Relaxed crystal structures

Ba7SrCaSi12O15(CN2)6N8 (P1), relaxed in PBE0:
{"group": "P1", "cell": {"a": 7.225, "b": 7.229, "c": 20.842, "alpha": 90.2, "beta": 85.03, "gamma": 120.12}, "sites": [["Ba", "1a", -0.0936, -0.0707, 0.1556], ["Ba", "1a", 0.2192, 0.5889, 0.2136], ["Ba", "1a", 0.5722, 0.2634, 0.1617], ["Ba", "1a", -0.2824, -0.0645, 0.6051], ["Ba", "1a", 0.0392, 0.6006, 0.6466], ["Sr", "1a", 0.3835, 0.2683, 0.6134], ["Ba", "1a", 0.0116, -0.0278, 0.8275], ["Ba", "1a", 0.3305, 0.6372, 0.8739], ["Ca", "1a", 0.6679, 0.307, 0.8586], ["Si", "1a", 0.0221, 0.3973, 0.0525], ["Si", "1a", 0.4875, 0.5742, 0.0523], ["Si", "1a", 0.3111, 0.8629, 0.0521], ["Si", "1a", 0.2255, 0.1737, -0.0163], ["Si", "1a", -0.2549, 0, -0.0167], ["Si", "1a", -0.0824, -0.3088, -0.0164], ["Si", "1a", -0.1692, 0.4037, 0.4982], ["Si", "1a", 0.304, 0.5778, 0.4983], ["Si", "1a", 0.1297, 0.8786, 0.4972], ["Si", "1a", 0.0358, 0.1787, 0.4278], ["Si", "1a", -0.4356, 0.0075, 0.429], ["Si", "1a", -0.2672, -0.2947, 0.4281], ["O", "1a", -0.1317, 0.4958, 0.0356], ["O", "1a", 0.3971, 0.3214, 0.0354], ["O", "1a", 0.5719, 0.0247, 0.0346], ["O", "1a", -0.0343, 0.3194, 0.127], ["O", "1a", 0.5305, 0.598, 0.1266], ["O", "1a", 0.2524, -0.1156, 0.1264], ["O", "1a", -0.3135, 0.5038, 0.475], ["O", "1a", 0.217, 0.3341, 0.4741], ["O", "1a", 0.3867, 0.0351, 0.4748], ["O", "1a", -0.2518, 0.314, 0.5716], ["O", "1a", 0.3544, 0.5827, 0.572], ["O", "1a", 0.0837, -0.0737, 0.5704], ["O", "1a", 0.3206, 0.2511, 0.9107], ["O", "1a", -0.2938, 0.0191, 0.91], ["O", "1a", -0.0652, -0.3717, 0.9108], ["N", "1a", 0.2792, 0.6141, 0.0351], ["N", "1a", -0.004, 0.1943, 0.0032], ["N", "1a", -0.2859, -0.2507, 0.0024], ["N", "1a", 0.159, -0.0875, 0.0025], ["N", "1a", 0.0908, 0.6217, 0.492], ["N", "1a", -0.1873, 0.2032, 0.449], ["N", "1a", -0.4695, -0.2394, 0.4501], ["N", "1a", -0.0254, -0.0796, 0.4465], ["N", "1a", 0.121, 0.2547, 0.3495], ["N", "1a", -0.4675, 0.0291, 0.351], ["N", "1a", -0.2653, -0.3471, 0.3501], ["N", "1a", 0.2063, 0.1872, 0.2401], ["N", "1a", -0.403, -0.0408, 0.2398], ["N", "1a", -0.1625, -0.4085, 0.2419], ["N", "1a", 0.0336, 0.2023, 0.6927], ["N", "1a", -0.6032, -0.0316, 0.6836], ["N", "1a", -0.354, -0.4163, 0.6824], ["N", "1a", 0.0059, 0.3725, 0.7922], ["N", "1a", -0.5885, -0.0023, 0.8004], ["N", "1a", -0.3524, -0.4037, 0.7999], ["C", "1a", 0.1637, 0.2089, 0.2956], ["C", "1a", -0.4295, -0.0075, 0.2956], ["C", "1a", -0.2111, -0.379, 0.2962], ["C", "1a", 0.0196, 0.2888, 0.742], ["C", "1a", -0.5918, -0.0157, 0.7417], ["C", "1a", -0.3567, -0.4114, 0.741]]}
